Relaxed surfaces of Bi2O3 (P21/c)

Miller indices refer to the conventional cell with roughly a = 5.8 Å, b = 8.1 Å, c = 7.4 Å, beta = 112.7°. A slab's termination, or an adsorbate's site, needn't be the most stable one. Unless it was free, the lattice is the bulk crystal's, which may come from another functional.

A (11-1) slab (24 Bi and 36 O atoms), relaxed in PBEsol:
60
Lattice="7.499 0 0 -2.3585 9.7088 0 0 0 26.6709" pbc="T T F"
O 1.122 6.613 7.413
Bi 3.01 7.673 7.487
Bi -0.204 8.891 7.575
O -0.508 3.965 7.73
O 2.034 9.438 8.009
O 1.623 1.162 8.148
Bi 4.858 4.541 8.128
O 5.216 8.165 8.152
Bi 6.914 1.743 8.62
O 2.618 4.175 8.761
Bi 0.712 5.209 8.962
O 4.957 2.8 9.241
O 0.007 8.296 9.634
O 3.028 7.405 9.661
Bi 2.631 2.297 9.848
O 5.542 5.607 9.835
O 0.473 2.84 10.135
Bi 5.267 7.848 10.243
O 6.636 0.297 10.463
Bi 1.923 9.155 10.46
O 3.255 3.531 11.82
Bi 5.495 4.428 11.857
Bi 2.216 5.741 11.981
O 1.886 0.959 12.103
Bi -0.328 1.497 12.304
O 1.791 7.928 12.305
O 4.472 6.226 12.434
O 0.017 5.23 12.595
O 4.895 1.097 13.08
Bi -0.636 8.402 13.165
Bi 2.994 2.146 13.506
O 4.963 9.45 13.59
O 2.341 5.317 14.076
O 5.386 4.321 14.237
O 0.567 2.62 14.366
Bi 2.686 9.051 14.367
O 0.472 9.588 14.568
Bi 0.143 4.807 14.69
Bi 4.362 6.119 14.814
O -0.896 7.017 14.851
O 5.58 0.542 16.208
Bi 0.436 1.393 16.211
Bi 4.59 2.699 16.428
O 1.886 7.708 16.536
O 4.316 4.941 16.836
Bi -0.272 8.251 16.823
O 2.351 2.252 17.037
O -0.67 3.143 17.01
O 4.901 7.747 17.43
Bi 1.647 5.338 17.709
O -0.26 6.373 17.91
Bi 2.944 8.805 18.051
O 4.642 2.382 18.518
Bi 5 6.006 18.543
O 0.736 9.385 18.523
O 0.324 1.11 18.662
O 2.866 6.582 18.941
Bi 2.562 1.656 19.096
Bi -0.652 2.875 19.184
O 1.236 3.935 19.258

A (010) slab (16 Bi and 24 O atoms), relaxed in PBEsol:
40
Lattice="5.854 0 0 -2.8326 6.8634 0 0 0 29.8988" pbc="T T F"
O -0.5 4.865 7.27
Bi -2.351 5.844 7.367
O 2.496 4.25 8.319
Bi 2.455 1.849 8.508
O 4.395 0.053 8.623
Bi 0.547 4.88 9.107
O -1.528 6.765 9.131
O 0.557 2.533 9.23
Bi 5.362 0.88 10.322
O 3.391 2.063 10.376
O 2.049 5.476 11.309
Bi 3.963 4.397 11.427
O -0.905 6.043 12.515
Bi 2.045 1.571 12.571
O 0.007 3.385 12.674
O 3.087 3.535 13.186
O 3.969 0.894 13.291
Bi 1.012 5.376 13.262
Bi -0.892 2.541 14.419
O 1.054 1.436 14.538
O -0.362 4.867 15.361
Bi -2.308 5.973 15.479
Bi 2.429 1.944 16.637
O 2.552 4.326 16.608
O 4.504 0.104 16.713
O -1.41 6.817 17.225
Bi 0.629 5.003 17.328
O 0.511 2.612 17.384
Bi 5.379 0.965 18.472
O 3.465 2.044 18.59
O 1.975 5.494 19.522
Bi 3.946 4.312 19.577
O -0.859 5.964 20.668
Bi 1.963 1.449 20.792
O -0.111 3.333 20.768
O 2.979 3.485 21.276
Bi 1.038 5.28 21.391
O 3.913 0.818 21.58
Bi -0.935 2.412 22.532
O 0.916 1.433 22.629

A (102) slab (40 Bi and 60 O atoms), relaxed in PBEsol:
100
Lattice="8.0966 0 0 0 16.079 0 0 0 25.9953" pbc="T T F"
O 1.707 0.46 7.743
Bi 2.238 6.253 7.672
O 2.341 8.5 7.743
Bi 1.81 14.292 7.672
Bi 7.784 1.368 7.903
Bi 4.361 9.408 7.903
O 0.454 3.316 7.997
O 8.059 7.069 8.033
O 3.595 11.356 7.997
O 4.085 15.109 8.033
O 3.345 4.026 8.07
O 0.703 12.065 8.07
Bi 3.763 1.103 8.192
Bi 0.285 9.143 8.192
O 4.221 6.692 8.536
O 7.924 14.731 8.536
Bi 5.29 4.556 8.551
Bi 6.855 12.595 8.551
O 5.796 2.328 8.942
O 6.349 10.368 8.942
Bi 1.671 3.451 9.731
O 1.693 5.693 9.708
Bi 2.377 11.49 9.731
O 2.355 13.733 9.708
O 0.127 1.267 9.998
O 3.921 9.306 9.998
O 3.616 0.592 10.29
Bi 7.717 6.5 10.277
O 0.433 8.631 10.29
Bi 4.428 14.539 10.277
O 4.868 4.93 10.609
O 7.277 12.969 10.609
Bi 3.862 6.87 10.807
Bi 0.186 14.91 10.807
O 7.944 3.988 10.963
O 4.201 12.027 10.963
Bi 6.535 1.987 11.101
Bi 5.61 10.027 11.101
O 5.809 7.735 11.338
O 6.336 15.775 11.338
O 2.571 3.095 12.275
O 1.477 11.134 12.275
Bi 2.566 0.875 12.396
O 0.314 6.803 12.439
Bi 1.482 8.914 12.396
O 3.735 14.842 12.439
Bi 4.563 3.991 12.897
Bi 7.582 12.03 12.897
O 7.897 2.034 12.983
O 3.849 6.005 13.012
O 4.248 10.074 12.983
O 0.199 14.045 13.012
Bi 0.515 4.049 13.099
Bi 3.534 12.088 13.099
O 4.362 1.237 13.556
Bi 6.615 7.165 13.6
O 7.783 9.276 13.556
Bi 5.53 15.204 13.6
O 6.62 4.945 13.72
O 5.525 12.984 13.72
O 1.761 0.304 14.657
O 2.288 8.344 14.657
Bi 2.486 6.052 14.894
Bi 1.562 14.092 14.894
O 3.896 4.052 15.032
O 0.152 12.091 15.032
Bi 7.911 1.169 15.188
Bi 4.234 9.209 15.188
O 0.82 3.11 15.387
O 3.229 11.149 15.387
Bi 3.668 1.54 15.719
O 7.664 7.448 15.706
Bi 0.38 9.579 15.719
O 4.481 15.487 15.706
O 4.176 6.773 15.997
O 7.969 14.812 15.997
O 5.742 2.346 16.287
Bi 5.719 4.589 16.264
O 6.403 10.386 16.287
Bi 6.425 12.628 16.264
O 1.748 5.711 17.054
O 2.3 13.751 17.054
Bi 1.241 3.484 17.445
Bi 2.807 11.523 17.445
O 0.173 1.348 17.459
O 3.875 9.387 17.459
Bi 7.811 6.936 17.803
Bi 4.334 14.976 17.803
O 7.393 4.014 17.925
O 4.751 12.053 17.925
O 4.011 0.97 17.962
O 4.502 4.723 17.999
O 0.037 9.01 17.962
O 7.643 12.763 17.999
Bi 3.736 6.671 18.093
Bi 0.312 14.711 18.093
Bi 6.287 1.787 18.324
O 5.755 7.579 18.252
Bi 5.858 9.826 18.324
O 6.39 15.619 18.252

A (111) slab (32 Bi and 48 O atoms), relaxed in PBEsol:
80
Lattice="9.9912 0 0 4.9016 9.8316 0 0 0 27.1115" pbc="T T F"
O 7.232 7.735 7.244
O 5.351 3.289 7.738
Bi 9.989 8.147 7.695
O 11.923 6.958 7.812
Bi 3.647 4.372 7.905
Bi 6.581 9.522 8.053
O 3.873 0.258 8.193
O 14.161 9.534 8.225
Bi 8.544 1.695 8.4
O 10.467 2.509 8.471
Bi 6.958 6.239 8.905
O 4.449 5.894 9.125
O 9.163 6.752 9.113
Bi 10.373 4.635 9.161
Bi 5.11 1.651 9.299
Bi 13.056 7.792 9.334
O 8.326 4.117 9.36
O 11.02 9.029 9.405
O 3.336 3.095 9.632
O 6.481 8.268 9.845
O 8.318 1.536 10.529
Bi 1.887 1.915 10.857
O 11.636 6.721 10.969
O 3.916 0.751 11.099
O 10.605 3.849 11.172
Bi 9.966 8.025 11.205
O 5.837 3.163 11.332
O 6.756 5.914 11.285
Bi 7.994 3.427 11.501
Bi 4.807 5.1 11.635
Bi 6.683 8.15 12.094
Bi 13.388 9.739 12.338
O 0.719 0.306 12.446
O 4.72 7.415 12.542
O 2.72 2.681 12.703
Bi 11.583 5.224 12.749
O 10.957 9.373 12.659
Bi 4.806 1.422 12.905
O 9.809 6.448 12.992
O 8.035 1.817 13.276
O 5.087 4.977 13.836
O 3.314 0.346 14.12
Bi 8.316 5.371 14.207
Bi 1.539 1.569 14.363
O 10.403 4.112 14.409
O 7.068 7.252 14.453
O 13.305 9.209 14.57
O 12.403 6.488 14.666
Bi 4.636 6.886 14.773
Bi 11.341 8.475 15.018
Bi 8.316 1.693 15.476
Bi 5.129 3.366 15.61
O 6.367 0.879 15.827
O 7.286 3.63 15.78
O 2.517 2.944 15.939
Bi 8.059 8.6 15.907
O 9.207 6.043 16.012
O 1.487 0.072 16.143
Bi 11.236 4.878 16.255
O 4.805 5.257 16.583
O 11.543 8.357 17.266
O 9.786 3.698 17.48
O 7.004 7.596 17.706
O 4.797 2.676 17.751
Bi 8.013 5.142 17.813
Bi 4.969 8.833 17.777
O 3.96 0.041 17.999
O 8.674 0.899 17.987
Bi 2.749 2.159 17.951
Bi 6.164 0.554 18.207
O 2.656 4.284 18.64
Bi 4.579 5.099 18.712
O 9.249 6.535 18.919
O 3.864 7.09 18.887
Bi 11.444 7.103 19.059
Bi 9.475 2.421 19.207
O 6.101 9.667 19.299
O 7.772 3.504 19.374
Bi 8.035 8.477 19.417
O 10.793 8.89 19.867

A (30-2) slab (48 Bi and 72 O atoms), relaxed in PBEsol:
120
Lattice="8.0966 0 0 0 20.839 0 0 0 26.2949" pbc="T T F"
Bi 7.475 5.538 7.451
Bi 4.67 15.957 7.451
O 6.969 7.546 7.836
O 5.176 17.966 7.836
O 0.418 3.214 7.916
O 3.631 13.634 7.916
Bi 2.261 0.598 8.236
Bi 1.788 11.018 8.236
O 2.331 9.011 8.451
O 1.717 19.431 8.451
O 5.922 4.617 8.577
O 6.223 15.036 8.577
Bi 6.818 2.426 8.767
O 7.937 10.349 8.767
Bi 5.327 12.846 8.767
O 4.208 20.768 8.767
O 0.529 5.759 9.197
Bi 4.378 8.589 9.177
O 3.52 16.178 9.197
Bi 7.767 19.009 9.177
O 7.886 0.519 9.355
Bi 0.125 8.266 9.413
O 4.258 10.938 9.355
Bi 3.923 18.686 9.413
Bi 1.616 4.027 9.845
Bi 2.433 14.446 9.845
O 3.705 6.478 9.876
O 0.344 16.898 9.876
O 2.336 1.51 10.186
O 1.713 11.929 10.186
O 7.806 3.027 10.598
Bi 5.464 5.549 10.598
O 6.303 8.009 10.557
O 4.339 13.446 10.598
Bi 6.68 15.969 10.598
O 5.842 18.428 10.557
Bi 4.42 1.301 11.059
Bi 7.725 11.721 11.059
O 3.688 8.962 11.212
O 0.36 19.382 11.212
O 4.431 3.736 11.302
O 7.714 14.155 11.302
Bi 0.345 0.901 11.448
Bi 3.703 11.32 11.448
Bi 2.488 7.169 11.801
O 0.19 9.642 11.752
Bi 1.561 17.588 11.801
O 3.859 20.061 11.752
O 1.59 4.746 11.972
O 2.458 15.166 11.972
O 6.395 0.654 12.334
O 5.75 11.073 12.334
O 4.22 6.207 12.639
Bi 6.53 8.738 12.585
O 7.924 16.626 12.639
Bi 5.615 19.157 12.585
O 3.618 1.717 13.025
Bi 7.706 4.553 13.006
O 0.431 12.137 13.025
Bi 4.439 14.973 13.006
Bi 3.658 4.063 13.289
O 7.666 6.899 13.27
Bi 0.391 14.482 13.289
O 4.479 17.318 13.27
O 0.172 2.409 13.656
Bi 1.566 10.298 13.71
O 3.876 12.829 13.656
Bi 2.482 20.717 13.71
O 2.347 7.963 13.961
O 1.701 18.382 13.961
O 5.639 3.87 14.322
O 6.506 14.289 14.322
Bi 6.536 1.447 14.494
O 7.907 9.394 14.542
Bi 5.609 11.867 14.494
O 4.238 19.813 14.542
Bi 4.393 7.715 14.847
Bi 7.752 18.135 14.847
O 0.383 4.88 14.993
O 3.666 15.3 14.993
O 4.408 10.073 15.083
O 7.736 20.493 15.083
Bi 0.372 7.315 15.236
Bi 3.677 17.734 15.236
O 2.255 0.608 15.738
Bi 1.416 3.067 15.697
O 3.757 5.589 15.697
O 1.793 11.027 15.738
Bi 2.632 13.486 15.697
O 0.291 16.009 15.697
O 6.384 7.106 16.108
O 5.761 17.526 16.108
O 7.753 2.138 16.419
O 4.392 12.557 16.419
Bi 5.664 4.589 16.45
Bi 6.481 15.009 16.45
Bi 4.174 0.35 16.882
O 3.838 8.097 16.94
Bi 7.971 10.769 16.882
O 0.21 18.517 16.94
Bi 0.329 0.027 17.117
O 4.577 2.857 17.098
Bi 3.719 10.446 17.117
O 7.568 13.277 17.098
Bi 2.77 6.19 17.527
O 0.16 8.687 17.528
Bi 1.279 16.609 17.527
O 3.889 19.106 17.528
O 1.874 3.999 17.718
O 2.174 14.419 17.718
O 5.766 10.024 17.844
O 6.379 20.444 17.844
Bi 6.309 8.018 18.059
Bi 5.836 18.437 18.059
O 4.466 5.402 18.379
O 7.679 15.821 18.379
O 2.921 1.07 18.459
O 1.127 11.489 18.459
Bi 3.427 3.078 18.844
Bi 0.622 13.498 18.844

A (10-1) slab (16 Bi and 24 O atoms), relaxed in PBEsol:
40
Lattice="7.499 0 0 0 8.0966 0 0 0 25.3286" pbc="T T F"
O 4.393 0.339 7.339
Bi 2.217 7.664 7.429
Bi 5.414 6.77 8.033
O 0.039 7.473 8.19
O 3.138 5.991 8.334
O 2.287 0.61 9.221
Bi 4.341 1.738 9.422
O 6.577 2.237 9.38
Bi 7.176 4.243 9.941
O 5.324 7.829 9.876
Bi 0.144 0.362 10.119
O 1.921 3.701 10.054
Bi 2.896 5.499 10.541
O 4.991 4.488 10.758
O 0.685 6.321 10.986
O 4.138 1.662 11.639
O 7.366 3.665 11.986
Bi 1.768 2.455 12.155
Bi 4.553 7.742 12.562
O 6.765 0.175 12.659
O 2.881 4.223 12.67
Bi 5.093 3.694 12.766
Bi 0.379 6.504 13.174
O 2.28 7.713 13.342
O 5.508 5.71 13.69
O 1.462 2.273 14.343
O 4.655 0.439 14.571
Bi 6.75 1.45 14.788
Bi 2.003 4.41 15.21
O 0.226 7.749 15.275
Bi 2.47 0.195 15.388
O 4.322 3.781 15.453
Bi 5.304 5.786 15.907
O 3.069 6.285 15.948
O 7.359 4.658 16.108
O 6.507 1.943 16.994
O 2.108 3.425 17.139
Bi 4.232 2.722 17.296
Bi 7.429 3.615 17.9
O 5.253 4.388 17.989

A (21-1) slab (32 Bi and 48 O atoms), relaxed in PBEsol:
80
Lattice="10.9857 0 0 2.4584 10.7586 0 0 0 25.5242" pbc="T T F"
Bi 9.996 8.999 7.36
O 10.867 7.06 7.567
O 8.209 7.677 7.609
Bi 9.259 5.607 7.738
Bi 4.149 6.204 8.121
O 7.796 3.441 8.446
O 3.126 8.034 8.39
Bi 4.781 0.722 8.648
O 4.646 3.687 8.647
O 10.77 4.197 8.744
O 6.103 9.64 8.671
O 11.483 9.509 8.803
Bi 9.676 2.422 9.042
O 8.85 9.996 9.065
Bi 12.35 7.608 9.488
Bi 7.304 8.091 9.523
O 5.658 6.568 9.566
O 2.877 5.612 9.687
O 8.838 6.009 9.767
Bi 2.693 3.444 9.894
Bi 6.329 3.863 9.906
O 3.309 1.07 10.168
O 11.216 1.238 10.314
Bi 4.161 10.189 10.269
O 6.044 1.691 10.365
Bi 10.313 10.648 10.711
Bi 10.433 5.181 11.03
O 9.448 3.203 11.06
O 2.627 8.41 11.216
O 10.765 8.573 11.402
O 4.167 3.534 11.491
O 5.652 8.816 11.615
O 1.374 3.687 11.842
Bi 4.532 6.99 11.817
Bi 4.697 1.501 12.213
O 8.748 10.292 12.185
Bi 10.979 1.787 12.342
O 1.452 0.053 12.404
Bi 8.639 8.129 12.584
O 9.2 0.402 12.677
O 9.262 5.627 12.847
Bi 12.282 8.659 12.94
O 6.025 5.976 13.12
Bi 7.483 4.242 13.182
Bi 2.78 4.528 13.311
O 12.173 6.496 13.339
O 6.102 2.342 13.682
Bi 5.403 9.798 13.708
O 4.283 7.972 13.909
O 3.31 2.495 14.033
O 10.156 8.214 14.122
O 7.308 8.377 14.308
Bi 8.03 0.848 14.494
O 9.014 2.826 14.464
Bi 10.608 6.139 14.813
O 1.432 4.338 15.16
O 7.247 4.791 15.211
Bi 5.775 6.598 15.255
O 4.168 4.958 15.356
Bi 1.148 2.166 15.618
Bi 4.784 2.584 15.63
O 9.624 0.019 15.757
O 4.6 0.417 15.837
Bi 2.631 8.697 16.001
Bi 8.571 9.18 16.036
O 4.277 10.219 15.958
Bi 8.786 3.607 16.482
O 12.071 6.791 16.459
O 9.438 7.278 16.721
O 7.693 1.832 16.78
O 2.83 2.342 16.877
Bi 2.696 5.307 16.876
O 3.832 7.147 16.854
O 10.667 2.588 17.078
O 6.809 8.753 17.134
Bi 5.786 10.584 17.403
Bi 9.203 0.422 17.786
O 12.712 9.11 17.915
O 10.054 9.728 17.957
Bi 10.924 7.789 18.164

A (211) slab (40 Bi and 60 O atoms), relaxed in PBEsol:
100
Lattice="10.9857 0 0 0.5605 13.7042 0 0 0 26.4583" pbc="T T F"
Bi 6.012 1.147 7.272
O 4.696 2.903 7.5
O 10.797 2.35 8.07
O 7.438 2.532 8.063
Bi 3.748 12.145 8.437
O 4.244 0.407 8.484
Bi 10.67 4.313 8.534
O 7.514 13.638 8.806
Bi 5.701 4.1 8.907
Bi 2.681 1.977 8.995
O 1.246 6.919 9.014
O 2.28 13.561 9.011
Bi 9.003 1.428 9.22
O 4.542 5.997 9.168
O 7.513 6.265 9.429
Bi 1.418 9.058 9.383
O 1.402 4.105 9.742
Bi 5.907 7.556 9.824
O 5.384 11.674 9.775
O 10.615 12.199 9.785
O 9.405 3.616 10.118
O 2.736 11.006 10.061
O 4.388 3.025 10.256
Bi 2.437 5.951 10.431
Bi 9.306 7.078 10.404
Bi 6.276 13.514 10.537
O 10.763 9.106 10.729
Bi 1.228 12.936 10.888
O 2.613 8.345 10.993
O 7.893 8.524 11.011
O 7.56 1.783 11.076
Bi 9.346 10.994 11.076
O 10.496 1.098 11.222
O 2.356 1.523 11.17
Bi 7.721 4.02 11.501
Bi 4.347 10.438 11.513
O 7.891 12.711 11.815
O 5.687 7.074 11.866
Bi 0.787 2.756 11.973
O 0.822 6.376 12.045
O 8.814 6.001 12.235
Bi 4.325 2.303 12.356
O 4.729 12.36 12.401
O 10.657 11.881 12.535
Bi 8.46 0.758 12.735
Bi 1.133 8.358 12.793
O 2.824 3.63 13.027
O 5.648 3.983 13.02
Bi 7.234 8.021 13.117
O 8.733 3.236 13.219
O 2.813 10.468 13.239
Bi 4.312 5.684 13.342
O 5.898 9.721 13.438
O 8.723 10.075 13.431
Bi 10.414 5.346 13.665
Bi 3.086 12.946 13.724
O 0.889 1.823 13.923
O 6.817 1.345 14.057
Bi 7.221 11.401 14.103
O 2.733 7.703 14.223
O 10.725 7.328 14.414
Bi 10.76 10.948 14.486
O 3.655 0.993 14.643
O 5.86 6.63 14.592
Bi 7.2 3.266 14.945
Bi 3.826 9.684 14.957
O 1.05 12.606 15.236
O 9.19 12.181 15.288
Bi 2.201 2.71 15.382
O 3.654 5.181 15.447
O 3.986 11.921 15.382
O 8.933 5.359 15.466
Bi 10.318 0.768 15.57
O 0.783 4.598 15.729
Bi 5.27 0.19 15.922
Bi 9.109 7.753 16.027
Bi 2.24 6.626 16.054
O 7.159 10.68 16.202
O 2.141 10.088 16.34
O 8.81 2.698 16.397
Bi 5.639 6.148 16.635
O 0.931 1.505 16.674
O 6.162 2.03 16.683
O 10.144 9.599 16.716
O 4.033 7.439 17.029
Bi 10.128 4.646 17.075
Bi 2.543 12.276 17.239
O 7.005 7.707 17.291
O 9.266 0.143 17.447
O 10.3 6.785 17.445
Bi 8.865 11.727 17.464
Bi 5.845 9.605 17.551
O 4.033 0.066 17.652
Bi 0.876 9.391 17.924
Bi 7.799 1.559 18.021
O 7.302 13.297 17.974
O 4.109 11.172 18.395
O 0.749 11.354 18.389
O 6.85 10.801 18.958
Bi 5.534 12.558 19.186

A (011) slab (16 Bi and 24 O atoms), relaxed in PBEsol:
40
Lattice="5.854 0 0 -2.8326 10.6142 0 0 0 24.89" pbc="T T F"
O 2.606 2.917 7.317
O -0.273 1.507 7.781
Bi 0.694 3.414 7.981
O 3.999 6.541 8.089
Bi 2.142 7.473 8.217
Bi 3.638 1.617 8.608
O 1.122 5.887 9.168
O 0.094 8.522 9.574
Bi -1.891 10.274 9.566
O 4.36 3.262 9.785
Bi -0.823 6.609 9.948
O 1.335 2.804 9.966
O 3.015 8.339 9.996
O 4.993 0.389 10.481
Bi 2.397 4.529 11.05
O -0.841 10.461 11.407
Bi -0.498 2.563 11.538
Bi 0.99 9.3 11.481
O 0.44 4.539 11.981
O 3.334 3.096 12.439
O -0.313 7.519 12.451
O 2.581 6.076 12.909
Bi 2.031 1.314 13.408
Bi 3.519 8.051 13.352
O 3.862 0.153 13.483
Bi 0.624 6.085 13.84
O -1.972 10.226 14.409
O 0.007 2.276 14.894
Bi 3.845 4.005 14.942
O 1.686 7.81 14.924
O -1.339 7.352 15.105
Bi 4.913 0.34 15.324
O 2.927 2.092 15.316
O 1.899 4.727 15.722
Bi -0.617 8.997 16.282
Bi 0.879 3.141 16.673
O -0.977 4.074 16.801
Bi 2.328 7.2 16.909
O 3.294 9.107 17.109
O 0.415 7.697 17.573

A (101) slab (24 Bi and 36 O atoms), relaxed in PBEsol:
60
Lattice="8.0966 0 0 0 11.0708 0 0 0 26.1561" pbc="T T F"
Bi 2.075 7.768 7.468
O 2.341 9.903 7.679
O 0.058 8.529 8.154
Bi 4.377 10.348 8.291
O 4.011 7.915 8.43
O 0.419 2.139 8.801
O 3.758 1.268 8.927
Bi 1.617 3.929 9.062
Bi 0.508 10.383 9.084
O 1.65 6.485 9.202
O 6.522 0.09 9.484
Bi 6.664 2.249 9.795
Bi 7.722 7.058 10.043
O 4.679 5.369 10.119
O 8.019 4.492 10.222
O 3.913 9.966 10.37
Bi 3.787 7.216 10.497
Bi 2.77 1.013 10.764
O 0.434 9.047 10.814
O 2.45 3.276 10.912
O 5.76 7.971 11.259
O 7.556 2.094 11.747
Bi 5.623 10.19 11.677
Bi 4.521 4.101 11.868
O 4.477 1.167 11.974
O 0.256 6.718 12.231
Bi 0.316 3.985 12.357
O 3.719 5.881 12.744
Bi 1.559 8.697 12.748
O 6.477 4.755 12.969
O 1.62 10.909 13.187
Bi 6.537 6.967 13.408
O 4.378 9.783 13.412
Bi 7.78 0.608 13.799
O 7.841 8.946 13.925
O 3.619 3.427 14.182
Bi 3.576 0.492 14.288
O 0.541 2.499 14.409
Bi 2.474 5.474 14.479
O 2.336 7.693 14.898
O 5.646 1.318 15.245
O 7.662 6.617 15.342
Bi 5.327 3.58 15.392
Bi 4.31 8.448 15.659
O 4.183 5.698 15.786
O 0.078 0.101 15.934
O 3.418 10.295 16.037
Bi 0.374 8.606 16.113
Bi 1.433 2.344 16.361
O 1.574 4.503 16.672
O 6.447 9.179 16.954
Bi 6.479 0.665 17.094
Bi 7.588 5.281 17.072
O 4.339 3.325 17.229
O 7.677 2.454 17.356
O 4.085 7.749 17.726
Bi 3.719 5.316 17.865
O 8.039 7.135 18.002
O 5.755 5.761 18.477
Bi 6.021 7.896 18.688

A (20-3) slab (40 Bi and 60 O atoms), relaxed in PBEsol:
100
Lattice="8.0966 0 0 0 18.1647 0 0 0 27.0641" pbc="T T F"
O 7.567 3.199 7.274
O 0.371 6.358 7.516
Bi 6.81 5.118 7.71
Bi 7.614 8.409 8.189
O 4.635 15.829 8.386
O 3.568 0.889 8.58
Bi 5.273 17.841 8.65
O 5.931 7.309 8.78
O 2.237 3.687 8.929
Bi 0.346 2.545 9.054
Bi 4.264 2.982 9.171
Bi 1.744 5.878 9.467
O 7.43 10.254 9.532
O 7.831 4.637 9.597
O 0.491 13.651 9.655
O 6.347 1.581 9.817
Bi 6.878 12.457 9.792
O 0.529 7.796 9.917
O 1.847 16.411 10.018
Bi 3.735 15.22 10.165
Bi 7.925 15.724 10.291
O 4.423 4.897 10.525
O 4.39 17.332 10.639
Bi 2.428 0.346 10.675
O 3.692 8.025 10.8
Bi 5.488 6.919 10.922
O 5.809 14.174 10.88
O 2.218 10.93 11.03
O 3.819 2.204 11.087
Bi 0.289 9.642 11.363
Bi 4.241 10.188 11.373
O 1.644 5.442 11.636
O 0.207 2.54 11.746
O 7.733 11.942 11.705
O 7.721 17.628 11.706
Bi 1.632 12.956 11.769
Bi 6.536 1.339 11.936
O 6.3 8.895 12.043
O 0.262 14.942 12.188
Bi 7.745 4.692 12.343
Bi 3.67 4.176 12.401
Bi 2.444 7.528 12.837
O 4.494 12.028 12.839
O 3.9 15.171 12.787
O 2.432 18.01 12.809
O 4.193 6.308 13.016
Bi 5.632 13.946 13.038
O 5.673 3.551 13.146
O 3.663 9.398 13.263
Bi 4.433 17.32 13.501
Bi 0.385 16.841 13.563
O 7.711 6.598 13.801
O 1.624 12.446 13.918
Bi 1.583 2.05 14.026
O 0.145 9.688 14.048
O 0.446 3.969 14.225
Bi 6.492 8.468 14.227
O 7.949 0.825 14.277
O 6.48 16.152 14.255
Bi 3.697 11.304 14.721
Bi 7.718 11.82 14.663
O 4.311 1.054 14.877
O 2.252 7.102 15.021
Bi 2.487 14.657 15.128
Bi 5.68 3.04 15.295
O 4.255 13.456 15.318
O 3.685 4.054 15.359
O 5.692 10.555 15.429
O 3.672 16.533 15.359
Bi 0.193 5.809 15.691
Bi 4.337 6.355 15.702
O 6.266 5.066 16.034
O 7.867 13.793 15.977
Bi 1.44 9.077 16.142
O 1.76 1.823 16.184
O 7.74 7.972 16.264
Bi 6.476 15.65 16.39
O 0.342 16.829 16.425
O 0.375 11.1 16.539
Bi 3.877 0.273 16.773
Bi 7.784 0.776 16.899
O 5.895 17.75 17.046
O 4.577 8.201 17.147
O 2.299 14.416 17.248
Bi 2.829 3.54 17.272
O 4.539 2.345 17.409
O 3.382 5.743 17.532
O 3.783 11.359 17.468
Bi 5.792 10.118 17.597
Bi 0.216 13.014 17.893
Bi 4.395 13.451 18.01
O 6.286 12.309 18.135
O 1.883 8.688 18.284
Bi 1.225 16.32 18.414
O 7.616 15.108 18.484
O 0.586 0.167 18.678
Bi 3.566 7.588 18.875
Bi 2.762 10.878 19.354
O 4.419 9.639 19.549
O 3.519 12.798 19.79
